Relaxed crystal structures

Y3AsN2 (P63/mmc), no spin, relaxed in r2SCAN:
{"group": "P6_3/mmc", "cell": {"a": 3.593, "c": 18.826}, "sites": [["Y", "2a", 0, 0, 0], ["Y", "4f", "1/3", "2/3", 0.1445], ["As", "2b", 0, 0, 0.25], ["N", "4f", "1/3", "2/3", 0.5753]]}
